Relaxed structures from a DFT study of interstitial O at the coincidence interface of Si-terminated CoSi2(111) with bcc Ta(110)

They can include metastable forms and reference structures, such as a clean host or a free molecule. Learned potentials proposed many of the starting structures, and made any amorphous part.

A periodic cell (Co40OSi80Ta64), relaxed in r2SCAN with the first 46 atoms held:
185
Lattice="-7.5171 6.51 0 -11.2757 -6.51 0 -0.9638 0.3663 21.6601" pbc="T T T"
Co -14.222 -3.535 0.444
Co -8.584 -0.28 0.444
Si -12.315 -4.67 0.644
Si -6.677 -1.415 0.644
Si -8.768 -4.629 0.677
Si -3.13 -1.374 0.677
Si -12.531 1.862 0.696
Si -6.893 5.117 0.696
Si -10.67 -1.389 0.8
Si -14.338 -1.29 0.833
Si -5.032 1.866 0.8
Si -8.7 1.965 0.833
Ta -9.664 -2.753 18.799
Ta -4.026 0.502 18.799
Ta -12.078 1.443 18.819
Ta -6.44 4.698 18.819
Ta -12.563 -4.245 18.931
Ta -6.924 -0.99 18.931
Ta -17.401 0.978 18.903
Ta -14.606 2.638 18.903
Ta -11.763 4.233 18.903
Ta -8.968 5.893 18.903
Ta -15.198 -3.142 18.991
Ta -12.2 -1.425 18.959
Ta -14.822 -0.315 18.952
Ta -9.559 0.113 18.991
Ta -6.562 1.83 18.959
Ta -9.183 2.94 18.952
Si -11.538 -5.493 20.914
Si -13.61 -2.161 20.919
Si -5.9 -2.238 20.914
Si -7.972 1.094 20.919
Si -15.421 1.192 20.938
Si -9.783 4.447 20.938
Si -9.727 -1.806 21.067
Si -11.273 0.977 21.098
Si -4.089 1.449 21.067
Si -5.635 4.232 21.098
Co -11.519 -3.186 21.329
Co -5.881 0.069 21.329
Co -7.893 -3.146 21.434
Co -13.409 0.112 21.387
Co -2.255 0.109 21.434
Co -7.771 3.367 21.387
Co -17.198 -0.037 21.517
Co -11.56 3.218 21.517
Si -10.674 -3.495 2.179
Si -6.954 -3.503 2.169
Si -16.335 -0.265 2.221
Si -12.58 -0.236 2.231
Si -5.04 -0.245 2.177
Si -1.32 -0.247 2.166
Si -10.694 2.982 2.222
Si -6.946 3.018 2.23
Si -14.6 -3.445 2.566
Si -8.957 -0.191 2.569
Co -8.836 -4.586 2.946
Co -12.624 -4.52 2.856
Co -6.984 -1.271 2.866
Co -3.199 -1.337 2.938
Co -12.614 1.924 2.961
Co -6.979 5.184 2.952
Co -10.787 -1.36 3.064
Co -14.474 -1.271 3.109
Co -5.157 1.889 3.058
Co -8.834 1.977 3.12
Si -10.743 -5.663 3.695
Si -5.1 -2.415 3.704
Si -3.195 0.822 3.739
Si -8.837 -2.431 3.764
Si -14.482 0.882 3.824
Si -8.841 4.135 3.814
Si -5.141 4.134 3.838
Si -12.625 -2.395 3.879
Si -10.775 0.876 3.863
Si -6.987 0.851 3.898
Si -12.621 -4.572 5.204
Si -3.19 -1.363 5.243
Si -6.982 -1.335 5.213
Si -8.835 -4.602 5.258
Si -10.766 -1.303 5.349
Si -12.641 1.896 5.291
Si -5.132 1.945 5.334
Si -7.002 5.159 5.279
Si -14.513 -1.309 5.391
Si -8.87 1.931 5.406
Co -10.776 -5.7 5.975
Co -5.133 -2.458 5.989
Co -3.175 0.874 6.01
Co -8.815 -2.372 6.051
Co -8.863 4.109 6.143
Co -5.132 4.098 6.13
Co -12.629 -2.438 6.207
Co -10.772 0.849 6.177
Co -6.983 0.791 6.247
Co -14.508 0.859 6.156
Si -5.004 -0.285 6.527
Si -10.662 -3.536 6.563
Si -16.433 -0.214 6.849
Si -14.553 -3.501 6.888
Si -7.021 -3.493 6.886
Si -12.659 -0.225 6.948
Si -8.926 -0.241 6.937
Si -1.384 -0.231 6.859
Si -10.783 3.045 6.875
Si -7.013 3.023 6.923
Si -10.892 -5.68 8.259
Si -5.245 -2.434 8.269
Si -8.915 -2.349 8.329
Si -3.297 0.897 8.27
Si -12.867 -2.336 8.428
Si -14.599 0.919 8.43
Si -10.836 0.883 8.446
Si -5.205 4.119 8.379
Si -8.941 4.179 8.399
Si -7.28 0.944 8.464
Co -10.952 -3.457 8.715
Co -5.379 -0.198 8.652
Co -16.533 -0.125 9.185
Co -10.853 3.191 9.236
Co -7.016 3.044 9.338
Co -14.654 -3.496 9.361
Co -7.126 -3.465 9.384
Co -12.72 -0.233 9.403
Co -9.036 -0.184 9.436
Co -1.536 -0.203 9.365
Si -9.236 -4.381 9.708
Si -10.846 -1.543 9.715
Si -14.712 -1.256 9.693
Si -3.655 -1.086 9.662
Si -5.191 1.691 9.682
Si -12.568 -4.446 9.833
Si -6.947 -1.194 9.844
Si -12.635 1.991 9.786
Si -9.01 2.118 9.843
Si -7.087 5.237 9.773
Ta -11.005 -3.445 11.78
Ta -13.634 -2.231 11.816
Ta -8.31 -1.937 11.828
Ta -16.535 -1.172 11.766
Ta -5.332 -0.189 11.771
Ta -18.918 0.257 11.799
Ta -7.961 0.881 11.832
Ta -2.685 1.409 11.818
Ta -13.191 3.541 11.805
Ta -13.125 0.755 11.946
Ta -10.589 2.247 11.902
Ta -7.842 3.765 11.857
Ta -10.331 5.061 11.944
Ta -10.772 -0.609 11.977
Ta -15.95 1.718 12.006
Ta -5.216 2.623 11.954
O -14.845 -0.173 12.174
Ta -12.502 -4.277 14.188
Ta -15.078 -3.075 14.244
Ta -9.665 -2.687 14.214
Ta -6.843 -1.042 14.207
Ta -4.031 0.593 14.217
Ta -17.471 0.983 14.223
Ta -6.632 1.784 14.236
Ta -11.778 4.261 14.227
Ta -6.417 4.633 14.233
Ta -8.97 5.898 14.23
Ta -12.243 -1.446 14.26
Ta -14.865 -0.246 14.26
Ta -9.392 0.165 14.275
Ta -11.968 1.419 14.315
Ta -14.576 2.657 14.262
Ta -9.193 3.018 14.26
Ta -11.115 -3.491 16.524
Ta -5.466 -0.235 16.535
Ta -18.841 0.177 16.539
Ta -2.618 1.409 16.545
Ta -16.018 1.791 16.545
Ta -10.378 5.075 16.544
Ta -13.689 -2.258 16.589
Ta -8.257 -1.866 16.55
Ta -16.268 -1.05 16.582
Ta -10.852 -0.65 16.581
Ta -13.444 0.568 16.583
Ta -8.031 0.973 16.598
Ta -10.595 2.22 16.583
Ta -5.222 2.607 16.569
Ta -13.191 3.443 16.556
Ta -7.815 3.814 16.555

A periodic cell (Co40OSi80Ta64), relaxed in r2SCAN with the first 46 atoms held:
185
Lattice="-7.5171 6.51 0 -11.2757 -6.51 0 -0.9638 0.3663 21.6601" pbc="T T T"
Co -14.222 -3.535 0.444
Co -8.584 -0.28 0.444
Si -12.315 -4.67 0.644
Si -6.677 -1.415 0.644
Si -8.768 -4.629 0.677
Si -3.13 -1.374 0.677
Si -12.531 1.862 0.696
Si -6.893 5.117 0.696
Si -10.67 -1.389 0.8
Si -14.338 -1.29 0.833
Si -5.032 1.866 0.8
Si -8.7 1.965 0.833
Ta -9.664 -2.753 18.799
Ta -4.026 0.502 18.799
Ta -12.078 1.443 18.819
Ta -6.44 4.698 18.819
Ta -12.563 -4.245 18.931
Ta -6.924 -0.99 18.931
Ta -17.401 0.978 18.903
Ta -14.606 2.638 18.903
Ta -11.763 4.233 18.903
Ta -8.968 5.893 18.903
Ta -15.198 -3.142 18.991
Ta -12.2 -1.425 18.959
Ta -14.822 -0.315 18.952
Ta -9.559 0.113 18.991
Ta -6.562 1.83 18.959
Ta -9.183 2.94 18.952
Si -11.538 -5.493 20.914
Si -13.61 -2.161 20.919
Si -5.9 -2.238 20.914
Si -7.972 1.094 20.919
Si -15.421 1.192 20.938
Si -9.783 4.447 20.938
Si -9.727 -1.806 21.067
Si -11.273 0.977 21.098
Si -4.089 1.449 21.067
Si -5.635 4.232 21.098
Co -11.519 -3.186 21.329
Co -5.881 0.069 21.329
Co -7.893 -3.146 21.434
Co -13.409 0.112 21.387
Co -2.255 0.109 21.434
Co -7.771 3.367 21.387
Co -17.198 -0.037 21.517
Co -11.56 3.218 21.517
Si -10.679 -3.491 2.18
Si -6.96 -3.497 2.167
Si -16.336 -0.262 2.221
Si -12.586 -0.23 2.231
Si -5.046 -0.232 2.179
Si -1.321 -0.241 2.167
Si -10.702 2.993 2.222
Si -6.947 3.027 2.229
Si -14.601 -3.432 2.567
Si -8.965 -0.183 2.567
Co -8.841 -4.581 2.943
Co -12.626 -4.517 2.86
Co -6.991 -1.262 2.859
Co -3.208 -1.322 2.936
Co -12.624 1.932 2.96
Co -6.98 5.19 2.956
Co -10.796 -1.352 3.064
Co -14.475 -1.264 3.118
Co -5.158 1.907 3.065
Co -8.838 1.987 3.111
Si -10.743 -5.66 3.705
Si -5.108 -2.404 3.702
Si -3.203 0.836 3.746
Si -8.84 -2.423 3.752
Si -14.488 0.889 3.828
Si -8.851 4.148 3.802
Si -12.629 -2.39 3.889
Si -10.782 0.89 3.851
Si -6.992 0.864 3.888
Si -5.141 4.146 3.858
Si -12.625 -4.57 5.206
Si -6.988 -1.317 5.205
Si -3.209 -1.332 5.237
Si -8.838 -4.596 5.251
Si -10.775 -1.284 5.345
Si -12.656 1.913 5.29
Si -5.145 1.975 5.347
Si -7.013 5.169 5.283
Si -14.513 -1.299 5.402
Si -8.874 1.952 5.392
Co -10.775 -5.696 5.993
Co -8.821 -2.358 6.032
Co -5.143 -2.438 5.989
Co -3.193 0.91 6.023
Co -8.891 4.128 6.116
Co -12.626 -2.441 6.229
Co -6.993 0.807 6.229
Co -14.524 0.869 6.167
Co -10.774 0.876 6.155
Co -5.136 4.131 6.17
Si -10.654 -3.521 6.537
Si -5.019 -0.267 6.538
Si -14.566 -3.466 6.92
Si -7.031 -3.473 6.877
Si -16.436 -0.197 6.901
Si -12.656 -0.209 6.93
Si -8.938 -0.226 6.915
Si -1.407 -0.215 6.851
Si -7.029 3.046 6.908
Si -10.806 3.064 6.871
Si -10.906 -5.665 8.262
Si -5.277 -2.391 8.27
Si -8.94 -2.326 8.303
Si -3.328 0.955 8.293
Si -12.898 -2.296 8.45
Si -14.614 0.944 8.431
Si -10.845 0.923 8.416
Si -7.308 0.961 8.441
Si -9.007 4.192 8.359
Si -5.208 4.159 8.447
Co -10.998 -3.443 8.673
Co -5.398 -0.132 8.665
Co -12.656 -0.185 9.321
Co -1.581 -0.177 9.332
Co -16.564 -0.096 9.328
Co -7.098 3.067 9.27
Co -10.9 3.225 9.257
Co -14.665 -3.409 9.426
Co -7.16 -3.438 9.368
Co -9.059 -0.179 9.421
Si -9.278 -4.344 9.676
Si -10.846 -1.555 9.716
Si -3.694 -1.045 9.664
Si -5.225 1.769 9.712
Si -7.158 5.236 9.659
Si -12.574 -4.448 9.847
Si -6.96 -1.164 9.838
Si -14.625 -1.122 9.808
Si -12.678 1.989 9.816
Si -9.064 2.088 9.8
Ta -10.971 -3.489 11.78
Ta -13.539 -2.354 11.815
Ta -8.331 -1.894 11.821
Ta -5.365 -0.165 11.772
Ta -18.787 0.166 11.782
Ta -7.999 0.886 11.822
Ta -2.672 1.36 11.824
Ta -13.239 3.519 11.809
Ta -8.052 3.661 11.763
Ta -13.375 0.561 11.899
Ta -10.698 2.201 11.864
Ta -10.391 5.054 11.942
Ta -15.932 -0.889 11.953
Ta -10.831 -0.607 11.977
Ta -15.932 1.825 11.95
Ta -5.25 2.718 11.989
O -6.342 4.627 12.167
Ta -12.471 -4.329 14.191
Ta -9.667 -2.682 14.228
Ta -6.852 -1.037 14.2
Ta -4.039 0.599 14.199
Ta -17.401 0.979 14.235
Ta -6.644 1.776 14.232
Ta -9.233 3.005 14.239
Ta -11.809 4.247 14.218
Ta -6.4 4.628 14.248
Ta -8.975 5.874 14.219
Ta -15.014 -3.087 14.267
Ta -12.24 -1.48 14.251
Ta -14.787 -0.224 14.324
Ta -9.426 0.165 14.262
Ta -12.013 1.395 14.259
Ta -14.579 2.649 14.253
Ta -11.104 -3.511 16.529
Ta -5.465 -0.234 16.528
Ta -18.827 0.152 16.53
Ta -2.616 1.387 16.537
Ta -13.193 3.442 16.543
Ta -10.383 5.059 16.542
Ta -13.666 -2.286 16.609
Ta -8.253 -1.858 16.554
Ta -16.235 -1.049 16.596
Ta -10.846 -0.658 16.573
Ta -13.431 0.565 16.568
Ta -8.039 0.976 16.593
Ta -16.017 1.805 16.553
Ta -10.616 2.209 16.567
Ta -5.223 2.612 16.564
Ta -7.826 3.802 16.573

A slab (Co40OSi80Ta64), relaxed in r2SCAN with the first 46 atoms held:
185
Lattice="-7.5171 6.51 0 -11.2757 -6.51 0 0 0 32.52" pbc="T T F"
Ta -9.664 -2.753 13.342
Ta -4.026 0.502 13.342
Ta -9.884 -5.532 13.446
Ta -7.089 -3.872 13.446
Ta -4.246 -2.277 13.446
Ta -1.451 -0.617 13.446
Ta -12.078 1.443 13.362
Ta -6.44 4.698 13.362
Ta -12.563 -4.245 13.474
Ta -12.2 -1.425 13.501
Ta -6.924 -0.99 13.474
Ta -14.822 -0.315 13.495
Ta -9.559 0.113 13.534
Ta -6.562 1.83 13.501
Ta -9.183 2.94 13.495
Ta -3.922 3.368 13.534
Si -11.538 -5.493 15.456
Si -13.61 -2.161 15.462
Si -5.9 -2.238 15.456
Si -7.972 1.094 15.462
Si -15.421 1.192 15.481
Si -9.783 4.447 15.481
Si -9.727 -1.806 15.61
Si -11.273 0.977 15.641
Si -4.089 1.449 15.61
Si -5.635 4.232 15.641
Co -11.519 -3.186 15.871
Co -13.409 0.112 15.93
Co -5.881 0.069 15.871
Co -7.771 3.367 15.93
Co -7.893 -3.146 15.977
Co -2.255 0.109 15.977
Co -17.198 -0.037 16.06
Co -11.56 3.218 16.06
Co -9.548 0.086 16.647
Co -3.91 3.341 16.647
Si -13.279 -4.304 16.847
Si -7.641 -1.049 16.847
Si -9.732 -4.263 16.88
Si -4.094 -1.008 16.88
Si -13.495 2.228 16.899
Si -7.856 5.483 16.899
Si -11.634 -1.023 17.003
Si -15.302 -0.924 17.036
Si -5.996 2.232 17.003
Si -9.663 2.331 17.036
O -17.038 0.308 5.376
Ta -11.256 -6.363 6.426
Ta -8.524 -4.778 6.423
Ta -16.155 -1.248 6.411
Ta -11.1 -3.401 6.538
Ta -5.737 -3.098 6.503
Ta -13.596 -2.315 6.474
Ta -8.27 -1.848 6.48
Ta -2.825 -1.438 6.503
Ta -10.831 -0.588 6.513
Ta -5.444 -0.283 6.504
Ta -13.417 0.553 6.53
Ta -8.055 0.975 6.523
Ta -2.629 1.375 6.472
Ta -10.644 2.236 6.511
Ta -5.228 2.483 6.472
Ta -7.784 3.789 6.52
Ta -12.499 -4.312 8.747
Ta -15.078 -3.098 8.731
Ta -4.28 -2.268 8.747
Ta -14.854 -0.26 8.737
Ta -6.372 4.624 8.73
Ta -9.91 -5.538 8.751
Ta -7.1 -3.903 8.757
Ta -9.676 -2.673 8.755
Ta -12.258 -1.458 8.768
Ta -6.867 -1.056 8.769
Ta -1.447 -0.651 8.752
Ta -9.448 0.177 8.794
Ta -4.036 0.572 8.754
Ta -12.037 1.394 8.774
Ta -6.629 1.78 8.778
Ta -9.21 3.017 8.772
Ta -11.319 -6.336 11.079
Ta -8.505 -4.716 11.081
Ta -11.119 -3.492 11.088
Ta -5.681 -3.089 11.079
Ta -13.689 -2.273 11.136
Ta -8.262 -1.87 11.092
Ta -2.864 -1.452 11.076
Ta -16.251 -1.05 11.087
Ta -10.866 -0.644 11.115
Ta -5.474 -0.242 11.079
Ta -13.457 0.556 11.087
Ta -8.045 0.978 11.138
Ta -2.619 1.391 11.089
Ta -10.609 2.21 11.102
Ta -5.218 2.607 11.097
Ta -7.807 3.819 11.083
Si -11.631 -3.127 18.397
Si -7.903 -3.133 18.38
Si -17.285 0.113 18.428
Si -13.524 0.141 18.441
Si -5.993 0.128 18.397
Si -2.265 0.122 18.38
Si -11.647 3.368 18.428
Si -7.885 3.396 18.441
Si -9.873 0.182 18.776
Si -4.235 3.437 18.776
Co -13.56 -4.18 19.086
Co -9.788 -4.214 19.145
Co -4.151 -0.959 19.146
Co -7.922 -0.925 19.086
Co -13.556 2.313 19.165
Co -7.918 5.568 19.165
Co -11.717 -0.985 19.259
Co -15.412 -0.889 19.298
Co -6.079 2.27 19.259
Co -9.774 2.366 19.298
Si -11.681 -5.283 19.945
Si -6.043 -2.027 19.945
Si -9.781 -2.067 19.981
Si -13.554 -2.044 20.046
Si -11.71 1.249 20.028
Si -7.915 1.211 20.047
Si -4.143 1.188 19.981
Si -15.429 1.271 19.995
Si -9.791 4.526 19.995
Si -6.072 4.504 20.028
Si -13.55 -4.201 21.478
Si -9.792 -4.196 21.49
Si -7.912 -0.946 21.477
Si -4.154 -0.941 21.49
Si -13.56 2.316 21.512
Si -7.922 5.572 21.512
Si -11.687 -0.954 21.566
Si -15.439 -0.939 21.591
Si -9.801 2.316 21.591
Si -6.049 2.301 21.566
Co -11.679 -5.272 22.238
Co -6.042 -2.018 22.237
Co -13.563 -2.05 22.317
Co -9.783 -2.028 22.265
Co -15.438 1.242 22.288
Co -11.688 1.222 22.305
Co -7.925 1.205 22.317
Co -4.145 1.226 22.265
Co -9.8 4.497 22.288
Co -6.05 4.477 22.305
Si -11.665 -3.115 23.066
Si -7.913 -3.102 23.062
Si -13.565 0.136 23.08
Si -9.806 0.131 23.093
Si -6.027 0.14 23.066
Si -17.328 0.152 23.062
Si -2.275 0.153 23.062
Si -11.69 3.407 23.062
Si -7.927 3.391 23.08
Si -4.168 3.385 23.093
Si -11.675 -5.279 24.561
Si -13.563 -2.035 24.611
Si -9.794 -2.028 24.577
Si -6.037 -2.024 24.56
Si -15.436 1.231 24.593
Si -11.682 1.226 24.605
Si -7.925 1.22 24.611
Si -4.156 1.227 24.577
Si -9.798 4.486 24.594
Si -6.044 4.481 24.605
Co -7.911 -3.106 25.347
Co -2.273 0.149 25.347
Co -17.318 0.15 25.349
Co -11.681 3.405 25.348
Co -11.672 -3.117 25.352
Co -13.564 0.141 25.365
Co -9.808 0.135 25.381
Co -6.034 0.138 25.352
Co -7.926 3.396 25.365
Co -4.17 3.39 25.381
Si -13.556 -4.198 26.026
Si -9.794 -4.191 26.007
Si -11.685 -0.951 26.019
Si -15.446 -0.944 26.02
Si -7.918 -0.943 26.026
Si -4.157 -0.936 26.007
Si -13.557 2.318 26.01
Si -9.808 2.31 26.02
Si -6.047 2.304 26.02
Si -7.919 5.572 26.011

A slab (Co40OSi80Ta64), relaxed in r2SCAN with the first 46 atoms held:
185
Lattice="-7.5171 6.51 0 -11.2757 -6.51 0 0 0 32.52" pbc="T T F"
Ta -9.664 -2.753 13.342
Ta -4.026 0.502 13.342
Ta -9.884 -5.532 13.446
Ta -7.089 -3.872 13.446
Ta -4.246 -2.277 13.446
Ta -1.451 -0.617 13.446
Ta -12.078 1.443 13.362
Ta -6.44 4.698 13.362
Ta -12.563 -4.245 13.474
Ta -12.2 -1.425 13.501
Ta -6.924 -0.99 13.474
Ta -14.822 -0.315 13.495
Ta -9.559 0.113 13.534
Ta -6.562 1.83 13.501
Ta -9.183 2.94 13.495
Ta -3.922 3.368 13.534
Si -11.538 -5.493 15.456
Si -13.61 -2.161 15.462
Si -5.9 -2.238 15.456
Si -7.972 1.094 15.462
Si -15.421 1.192 15.481
Si -9.783 4.447 15.481
Si -9.727 -1.806 15.61
Si -11.273 0.977 15.641
Si -4.089 1.449 15.61
Si -5.635 4.232 15.641
Co -11.519 -3.186 15.871
Co -13.409 0.112 15.93
Co -5.881 0.069 15.871
Co -7.771 3.367 15.93
Co -7.893 -3.146 15.977
Co -2.255 0.109 15.977
Co -17.198 -0.037 16.06
Co -11.56 3.218 16.06
Co -9.548 0.086 16.647
Co -3.91 3.341 16.647
Si -13.279 -4.304 16.847
Si -7.641 -1.049 16.847
Si -9.732 -4.263 16.88
Si -4.094 -1.008 16.88
Si -13.495 2.228 16.899
Si -7.856 5.483 16.899
Si -11.634 -1.023 17.003
Si -15.302 -0.924 17.036
Si -5.996 2.232 17.003
Si -9.663 2.331 17.036
Ta -11.328 -6.341 6.5
Ta -8.504 -4.713 6.5
Ta -11.089 -3.485 6.502
Ta -5.69 -3.085 6.5
Ta -13.674 -2.271 6.51
Ta -8.273 -1.862 6.499
Ta -2.866 -1.458 6.5
Ta -16.259 -1.054 6.503
Ta -10.856 -0.642 6.509
Ta -5.451 -0.23 6.502
Ta -13.435 0.574 6.503
Ta -8.036 0.984 6.51
Ta -2.635 1.393 6.499
Ta -10.621 2.201 6.503
Ta -5.218 2.613 6.509
Ta -7.797 3.829 6.503
Ta -9.916 -5.527 8.751
Ta -12.503 -4.304 8.758
Ta -7.096 -3.9 8.752
Ta -15.084 -3.085 8.772
Ta -9.684 -2.675 8.755
Ta -4.278 -2.272 8.751
Ta -12.268 -1.459 8.771
Ta -6.865 -1.049 8.758
Ta -1.458 -0.645 8.752
Ta -14.851 -0.242 8.763
Ta -9.446 0.171 8.772
Ta -4.046 0.58 8.755
Ta -12.029 1.385 8.759
Ta -6.63 1.796 8.771
Ta -9.213 3.013 8.763
Ta -6.391 4.64 8.759
Ta -11.318 -6.34 11.081
Ta -8.505 -4.711 11.08
Ta -11.114 -3.497 11.081
Ta -5.68 -3.085 11.081
Ta -13.685 -2.274 11.135
Ta -8.262 -1.864 11.089
Ta -2.867 -1.456 11.079
Ta -16.25 -1.046 11.1
Ta -10.862 -0.647 11.105
Ta -5.476 -0.241 11.08
Ta -13.451 0.56 11.088
Ta -8.047 0.981 11.135
Ta -2.624 1.391 11.089
Ta -10.612 2.209 11.1
Ta -5.224 2.608 11.105
Ta -7.814 3.815 11.087
Si -11.629 -3.13 18.395
Si -7.903 -3.135 18.379
Si -17.285 0.111 18.428
Si -13.525 0.14 18.441
Si -5.995 0.127 18.394
Si -2.267 0.126 18.38
Si -11.651 3.369 18.429
Si -7.891 3.395 18.443
Si -9.882 0.185 18.773
Si -4.237 3.436 18.776
Co -13.559 -4.175 19.091
Co -9.786 -4.218 19.147
Co -4.152 -0.956 19.144
Co -7.928 -0.923 19.08
Co -13.558 2.314 19.167
Co -7.922 5.569 19.163
Co -11.72 -0.988 19.259
Co -15.413 -0.892 19.3
Co -6.082 2.268 19.256
Co -9.782 2.365 19.302
Si -11.682 -5.282 19.944
Si -6.045 -2.026 19.941
Si -9.783 -2.069 19.97
Si -11.717 1.246 20.04
Si -7.92 1.212 20.039
Si -4.145 1.191 19.98
Si -15.428 1.267 20.008
Si -9.796 4.528 19.994
Si -6.077 4.503 20.023
Si -13.558 -2.038 20.06
Si -13.554 -4.19 21.484
Si -9.789 -4.21 21.492
Si -7.912 -0.944 21.47
Si -4.159 -0.935 21.488
Si -13.567 2.316 21.514
Si -7.932 5.567 21.509
Si -11.692 -0.955 21.561
Si -15.444 -0.935 21.593
Si -9.82 2.31 21.594
Si -6.054 2.303 21.561
Co -11.685 -5.277 22.233
Co -9.783 -2.034 22.249
Co -6.043 -2.014 22.233
Co -13.566 -2.028 22.34
Co -15.431 1.235 22.306
Co -11.711 1.207 22.326
Co -7.932 1.207 22.306
Co -4.147 1.235 22.263
Co -9.812 4.493 22.288
Co -6.057 4.476 22.296
Si -11.662 -3.116 23.039
Si -7.908 -3.106 23.054
Si -17.331 0.149 23.06
Si -9.809 0.123 23.067
Si -6.03 0.148 23.058
Si -2.282 0.153 23.062
Si -11.696 3.403 23.062
Si -7.937 3.386 23.073
Si -4.173 3.39 23.091
Si -13.581 0.142 23.163
Si -9.77 -2.042 24.545
Si -11.688 -5.28 24.553
Si -13.561 -2.023 24.616
Si -6.043 -2.009 24.55
Si -15.423 1.216 24.617
Si -11.688 1.206 24.61
Si -7.92 1.218 24.601
Si -4.158 1.231 24.576
Si -9.804 4.481 24.593
Si -6.064 4.481 24.587
Co -11.675 -3.094 25.317
Co -7.919 -3.112 25.34
Co -9.818 0.117 25.347
Co -6.03 0.146 25.345
Co -17.336 0.161 25.347
Co -11.684 3.385 25.345
Co -2.278 0.14 25.351
Co -7.927 3.391 25.359
Co -4.162 3.403 25.379
Co -13.597 0.152 25.552
Si -13.556 -4.208 26.002
Si -9.821 -4.18 25.987
Si -15.551 -0.977 26.021
Si -7.915 -0.941 26.013
Si -4.165 -0.947 26.012
Si -9.799 2.303 25.994
Si -6.046 2.313 26.024
Si -13.568 2.413 26.008
Si -7.923 5.564 26.017
Si -11.579 -1.012 26.169
O -12.677 -0.382 27.161
